Relaxed structures from a DFT study of these cases:
- a 2-atom Cu cluster on TiN(111), with a full layer of O in the places of the next N, and H on one O in three
- a single Cu adatom on TiN(111), with a full layer of O in the places of the next N, and H on one O in three
- a 3-atom Cu cluster on TiN(111), with a full layer of O in the places of the next N, and H on one O in three
- a 4-atom Cu cluster on TiN(111), with a full layer of O in the places of the next N, and H on one O in three
- a 5-atom Cu cluster on TiN(111), with a full layer of O in the places of the next N, and H on one O in three
- a 6-atom Cu cluster on TiN(111), with a full layer of O in the places of the next N, and H on one O in three

They can include metastable forms and reference structures, such as a clean host or a free molecule. Learned potentials proposed many of the starting structures, and made any amorphous part.

A slab (Cu6H4N36O24Ti48), relaxed in PBEsol with the first 48 atoms held:
118
Lattice="10.3475 0 0 -5.1737 8.9612 0 0 0 28.8" pbc="T T F"
O 4.307 1.491 2
O 9.481 1.491 2
O 1.72 2.984 2
O 6.894 2.984 2
O -0.866 4.478 2
O 4.307 4.478 2
O 1.72 5.971 2
O 6.894 5.971 2
O -0.866 7.465 2
O 4.307 7.465 2
O -3.454 8.958 2
O 1.72 8.958 2
Ti 0.858 1.491 2.95
Ti 6.032 1.491 2.95
Ti 3.445 2.984 2.95
Ti 8.619 2.984 2.95
Ti 0.858 4.478 2.95
Ti 6.032 4.478 2.95
Ti -1.729 5.971 2.95
Ti 3.445 5.971 2.95
Ti 0.858 7.465 2.95
Ti 6.031 7.465 2.95
Ti -1.729 8.958 2.95
Ti 3.445 8.958 2.95
N 2.583 1.491 4.17
N 7.756 1.491 4.17
N -0.004 2.984 4.17
N 5.17 2.984 4.17
N 2.583 4.478 4.17
N 7.756 4.478 4.17
N -0.004 5.971 4.17
N 5.17 5.971 4.17
N -2.591 7.465 4.17
N 2.583 7.465 4.17
N -0.004 8.958 4.17
N 5.17 8.958 4.17
Ti 4.307 1.491 5.389
Ti 9.481 1.491 5.389
Ti 1.72 2.984 5.389
Ti 6.894 2.984 5.389
Ti -0.866 4.478 5.389
Ti 4.307 4.478 5.389
Ti 1.72 5.971 5.389
Ti 6.894 5.971 5.389
Ti -0.866 7.465 5.389
Ti 4.307 7.465 5.389
Ti -3.454 8.958 5.389
Ti 1.72 8.958 5.389
N 0.858 1.494 6.602
N 6.033 1.494 6.6
N 3.448 2.984 6.601
N 8.622 2.983 6.602
N 0.854 4.473 6.599
N 6.028 4.476 6.6
N -1.733 5.973 6.601
N 3.443 5.974 6.601
N 0.862 7.465 6.6
N 6.033 7.466 6.602
N -1.73 8.957 6.601
N 3.447 8.956 6.603
Ti -0.001 0.002 7.827
Ti 5.171 0.001 7.814
Ti 2.583 1.488 7.816
Ti 7.757 1.488 7.816
Ti -0.005 2.98 7.839
Ti 5.171 2.982 7.833
Ti 2.577 4.477 7.817
Ti 7.751 4.473 7.817
Ti -0.005 5.971 7.808
Ti 5.17 5.973 7.816
Ti -2.591 7.469 7.831
Ti 2.583 7.467 7.833
N -0.859 1.5 9.042
N 4.307 1.5 9.026
N 1.711 2.983 9.039
N 6.887 2.991 9.03
N -0.861 4.47 9.033
N 4.314 4.474 9.033
N -3.45 5.981 9.041
N 1.732 5.975 9.028
N -0.879 7.456 9.023
N 4.296 7.465 9.043
N -3.456 8.949 9.035
N 1.73 8.95 9.032
Ti 3.46 0.039 10.163
Ti 8.665 0.054 10.207
Ti 0.89 1.431 10.21
Ti 6.063 1.46 10.162
Ti 3.39 3.001 10.198
Ti 8.552 2.993 10.199
Ti 0.9 4.547 10.209
Ti 6.066 4.537 10.229
Ti -1.693 5.898 10.216
Ti 3.483 5.901 10.225
Ti 0.798 7.438 10.17
Ti 5.952 7.468 10.224
O 10.345 0.001 11.236
O 2.578 4.477 11.226
O 7.756 4.477 11.229
O -0.006 5.972 11.219
O 5.169 5.972 11.226
O -0.005 8.926 11.238
O 2.588 1.497 11.314
O 7.756 1.501 11.315
O -0.005 2.992 11.341
O 5.171 2.99 11.303
O -2.582 7.468 11.337
O 2.572 7.469 11.336
H 5.177 2.849 12.329
H -0.009 3.014 12.314
H -2.505 7.549 12.312
H 2.494 7.531 12.312
Cu 5.168 -0.001 13.097
Cu 3.17 1.406 13.133
Cu 7.144 1.437 13.13
Cu 5.154 2.095 14.256
Cu 3.925 0.19 15.034
Cu 6.403 0.211 15.036
